Relaxed surfaces of SrCu7O12 (Im-3)

Miller indices refer to the conventional cell with roughly a = 7.4 Å. A slab's termination, or an adsorbate's site, needn't be the most stable one. Unless it was free, the lattice is the bulk crystal's, which may come from another functional.

A (110) slab with O added as an adsorbate (Cu28O49Sr4, net moment 2.8 μB), relaxed in r2SCAN with the first 40 atoms held:
81
Lattice="7.2595 0 0 0 10.2664 0 0 0 24.9453" pbc="T T F"
O 1.35 4.011 6.5
O 5.912 4.015 6.502
O 2.279 9.144 6.5
O 4.977 9.149 6.502
O 3.634 2.621 6.671
O 7.256 7.754 6.671
Sr 3.628 5.031 7.243
Sr 0.002 10.164 7.243
Cu 0.001 4.96 7.313
Cu 3.629 10.094 7.313
Cu 1.861 2.527 7.418
Cu 5.385 2.535 7.428
Cu 1.769 7.66 7.418
Cu 5.504 7.669 7.428
O 0.002 2.382 8.026
O 3.628 7.515 8.026
O 2.259 0.835 8.098
O 4.999 0.831 8.109
O 1.37 5.968 8.098
O 5.89 5.964 8.109
O 2.368 3.549 9.033
O 4.891 3.54 9.022
O 1.262 8.682 9.033
O 5.999 8.673 9.022
Cu 1.815 0 9.916
Cu 5.445 0 9.916
O 0 0.721 9.87
Cu 0 2.567 9.916
Cu 3.63 2.567 9.916
Cu 1.815 5.133 9.916
Cu 5.445 5.133 9.916
O 3.63 5.854 9.87
Cu 0 7.7 9.916
Cu 3.63 7.7 9.916
O 0 4.412 9.963
O 3.63 9.545 9.963
O 2.358 1.621 10.862
O 4.902 1.621 10.862
O 1.272 6.754 10.862
O 5.987 6.754 10.862
O 4.975 4.237 11.6
O 2.265 4.257 11.616
O 1.342 9.389 11.605
O 5.904 9.374 11.614
O 7.256 2.673 11.772
O 3.631 7.795 11.764
Cu 7.252 0.064 12.432
Cu 3.628 5.196 12.419
Sr 3.626 0.018 12.531
Cu 1.8 2.59 12.455
Cu 5.439 2.591 12.493
Sr 0.01 5.149 12.524
Cu 1.815 7.724 12.459
Cu 5.44 7.723 12.507
O 3.601 2.479 13.178
O 7.249 7.662 13.226
O 1.296 0.991 13.315
O 2.34 6.098 13.344
O 4.96 6.052 13.333
O 5.921 0.935 13.358
O 2.364 8.755 14.201
O 1.328 3.555 14.339
O 5.918 3.554 14.29
O 4.924 8.623 14.271
Cu 3.519 2.504 14.979
Cu 0.341 7.597 15.044
Cu 1.765 0.01 15.133
Cu 7.254 2.536 15.073
Cu 5.41 5.22 15.058
O 0.038 5.808 15.103
Cu 3.531 7.686 15.074
Cu 5.603 10.229 15.062
O 3.564 0.681 15.169
Cu 1.767 5.168 15.192
O 0.147 9.377 15.361
O 3.513 4.349 15.614
O 4.784 6.705 15.939
O 2.11 6.85 15.938
O 1.124 1.47 16.021
O 6.14 1.453 15.993
O 3.474 3.384 16.587

A (110) slab with O added as an adsorbate (Cu28O49Sr4, net moment 3.2 μB), relaxed in r2SCAN with the first 40 atoms held:
81
Lattice="7.2595 0 0 0 10.2664 0 0 0 24.9453" pbc="T T F"
O 6.136 1.448 6.523
O 1.491 1.642 6.537
O 4.754 6.582 6.523
O 2.139 6.775 6.537
O 3.437 4.215 7.043
O 0.193 9.348 7.043
Cu 1.8 5.102 7.317
Cu 1.829 10.236 7.317
O 3.582 0.624 7.351
Cu 3.289 2.414 7.405
Cu 0.073 2.492 7.388
Cu 5.231 5.049 7.401
O 0.047 5.757 7.351
Cu 0.341 7.548 7.405
Cu 3.557 7.625 7.388
Cu 5.658 10.182 7.401
O 5.938 3.455 8.182
O 1.247 3.57 8.248
O 4.951 8.588 8.182
O 2.383 8.703 8.248
O 1.304 0.942 9.107
O 5.913 0.886 9.099
O 4.976 6.02 9.099
O 2.326 6.075 9.107
O 3.63 2.52 9.241
O 0 7.653 9.241
Cu 0 0 9.963
Sr 3.63 0 9.963
Cu 1.815 2.567 9.963
Cu 5.445 2.567 9.963
Sr 0 5.133 9.963
Cu 3.63 5.133 9.963
Cu 1.815 7.7 9.963
Cu 5.445 7.7 9.963
O 0 2.613 10.684
O 3.63 7.746 10.684
O 2.292 4.234 10.862
O 4.967 4.234 10.862
O 1.338 9.367 10.862
O 5.922 9.367 10.862
O 2.375 1.613 11.597
O 4.908 1.623 11.605
O 1.272 6.739 11.585
O 5.994 6.732 11.596
Cu 0.002 7.749 12.448
Cu 1.8 0.028 12.535
Cu 3.632 2.632 12.468
O 7.254 4.412 12.521
Cu 1.824 5.147 12.505
Cu 3.628 7.675 12.542
O 3.609 9.525 12.509
Cu 5.433 10.262 12.528
O 7.25 0.726 12.634
Cu 7.243 2.564 12.568
Cu 5.455 5.147 12.557
O 3.649 5.84 12.588
O 2.356 3.569 13.381
O 1.251 8.704 13.384
O 5.994 8.664 13.393
O 4.882 3.564 13.467
O 4.946 0.752 14.268
O 1.419 6.004 14.265
O 2.213 0.836 14.357
O 5.886 5.937 14.404
O 3.632 7.511 14.426
O 7.208 2.468 14.472
Cu 5.256 2.418 15.014
Cu 1.819 2.535 15.029
Cu 1.775 7.678 15.007
Cu 5.5 7.66 15.019
Cu 3.591 10.061 15.112
Sr 3.575 5.037 15.154
Cu 0.114 5.086 15.186
Sr 7.244 10.159 15.195
O 3.546 2.6 15.765
O 7.258 7.739 15.762
O 4.963 9.144 15.93
O 1.402 4.061 15.971
O 2.254 9.141 15.959
O 6.143 4.594 16.546
O 5.802 3.362 16.693

A (110) slab with OH added as an adsorbate (Cu28HO49Sr4, net moment 1.5 μB), relaxed in r2SCAN with the first 40 atoms held:
82
Lattice="7.2595 0 0 0 10.2664 0 0 0 24.9453" pbc="T T F"
O 1.35 4.011 6.5
O 5.912 4.015 6.502
O 2.279 9.144 6.5
O 4.977 9.149 6.502
O 3.634 2.621 6.671
O 7.256 7.754 6.671
Sr 3.628 5.031 7.243
Sr 0.002 10.164 7.243
Cu 0.001 4.96 7.313
Cu 3.629 10.094 7.313
Cu 1.861 2.527 7.418
Cu 5.385 2.535 7.428
Cu 1.769 7.66 7.418
Cu 5.504 7.669 7.428
O 0.002 2.382 8.026
O 3.628 7.515 8.026
O 2.259 0.835 8.098
O 4.999 0.831 8.109
O 1.37 5.968 8.098
O 5.89 5.964 8.109
O 2.368 3.549 9.033
O 4.891 3.54 9.022
O 1.262 8.682 9.033
O 5.999 8.673 9.022
Cu 1.815 0 9.916
Cu 5.445 0 9.916
O 0 0.721 9.87
Cu 0 2.567 9.916
Cu 3.63 2.567 9.916
Cu 1.815 5.133 9.916
Cu 5.445 5.133 9.916
O 3.63 5.854 9.87
Cu 0 7.7 9.916
Cu 3.63 7.7 9.916
O 0 4.412 9.963
O 3.63 9.545 9.963
O 2.358 1.621 10.862
O 4.902 1.621 10.862
O 1.272 6.754 10.862
O 5.987 6.754 10.862
O 4.982 4.243 11.624
O 2.285 4.256 11.61
O 1.356 9.384 11.609
O 5.916 9.358 11.603
O 7.256 2.668 11.762
O 3.637 7.794 11.765
Cu 0 0.058 12.416
Cu 1.815 2.593 12.448
Cu 3.632 5.201 12.437
Cu 1.815 7.726 12.45
Sr 3.636 0.015 12.529
Cu 5.442 2.582 12.506
Sr 7.251 5.151 12.526
Cu 5.448 7.717 12.512
O 3.632 2.516 13.235
O 0.004 7.648 13.24
O 5.92 0.911 13.327
O 1.291 0.986 13.309
O 2.321 6.123 13.309
O 4.942 6.07 13.395
O 5.965 3.456 14.249
O 1.269 3.584 14.2
O 2.362 8.72 14.194
O 4.942 8.632 14.258
Cu 3.564 7.666 15.039
Cu 5.676 10.21 15.042
O 3.562 0.642 15.108
Cu 3.281 2.43 15.053
Cu 0.088 2.503 15.055
Cu 5.293 5.028 15.053
Cu 1.815 5.112 15.117
O 0.036 5.756 15.119
Cu 0.294 7.56 15.062
Cu 1.816 10.245 15.137
O 3.465 4.244 15.391
O 0.18 9.354 15.423
O 6.142 1.47 15.917
O 1.486 1.652 15.922
O 2.217 6.762 15.933
O 4.831 6.644 16.029
H 3.352 6.297 17.106
O 4.336 6.299 17.301

A (110) slab with OH added as an adsorbate (Cu28HO49Sr4, net moment 1.5 μB), relaxed in r2SCAN with the first 40 atoms held:
82
Lattice="7.2595 0 0 0 10.2664 0 0 0 24.9453" pbc="T T F"
O 1.35 4.011 6.5
O 5.912 4.015 6.502
O 2.279 9.144 6.5
O 4.977 9.149 6.502
O 3.634 2.621 6.671
O 7.256 7.754 6.671
Sr 3.628 5.031 7.243
Sr 0.002 10.164 7.243
Cu 0.001 4.96 7.313
Cu 3.629 10.094 7.313
Cu 1.861 2.527 7.418
Cu 5.385 2.535 7.428
Cu 1.769 7.66 7.418
Cu 5.504 7.669 7.428
O 0.002 2.382 8.026
O 3.628 7.515 8.026
O 2.259 0.835 8.098
O 4.999 0.831 8.109
O 1.37 5.968 8.098
O 5.89 5.964 8.109
O 2.368 3.549 9.033
O 4.891 3.54 9.022
O 1.262 8.682 9.033
O 5.999 8.673 9.022
Cu 1.815 0 9.916
Cu 5.445 0 9.916
O 0 0.721 9.87
Cu 0 2.567 9.916
Cu 3.63 2.567 9.916
Cu 1.815 5.133 9.916
Cu 5.445 5.133 9.916
O 3.63 5.854 9.87
Cu 0 7.7 9.916
Cu 3.63 7.7 9.916
O 0 4.412 9.963
O 3.63 9.545 9.963
O 2.358 1.621 10.862
O 4.902 1.621 10.862
O 1.272 6.754 10.862
O 5.987 6.754 10.862
O 4.981 4.243 11.621
O 2.282 4.256 11.608
O 1.352 9.384 11.609
O 5.914 9.357 11.609
O 7.256 2.668 11.762
O 3.636 7.796 11.767
Cu 7.258 0.056 12.421
Cu 1.814 2.595 12.447
Cu 3.629 5.202 12.434
Sr 3.638 0.017 12.528
Cu 5.442 2.583 12.503
Sr 7.253 5.153 12.52
Cu 1.809 7.727 12.457
Cu 5.445 7.718 12.513
O 3.631 2.521 13.228
O 7.258 7.646 13.242
O 5.92 0.912 13.331
O 1.292 0.989 13.307
O 2.318 6.122 13.309
O 4.94 6.073 13.384
O 5.963 3.458 14.243
O 1.28 3.583 14.207
O 2.371 8.738 14.184
O 4.924 8.631 14.271
Cu 3.302 2.457 15.048
Cu 5.329 5.049 15.046
Cu 5.667 10.211 15.047
O 3.572 0.663 15.117
Cu 0.089 2.504 15.051
Cu 1.809 5.127 15.114
O 7.257 5.725 15.132
Cu 0.252 7.554 15.099
Cu 3.532 7.676 15.067
Cu 1.822 10.259 15.128
O 3.488 4.277 15.376
O 0.19 9.374 15.401
O 6.149 1.469 15.922
O 1.48 1.654 15.924
O 2.113 6.807 15.883
O 4.703 6.593 16.132
O 5.743 7.472 16.61
H 5.941 7.06 17.465
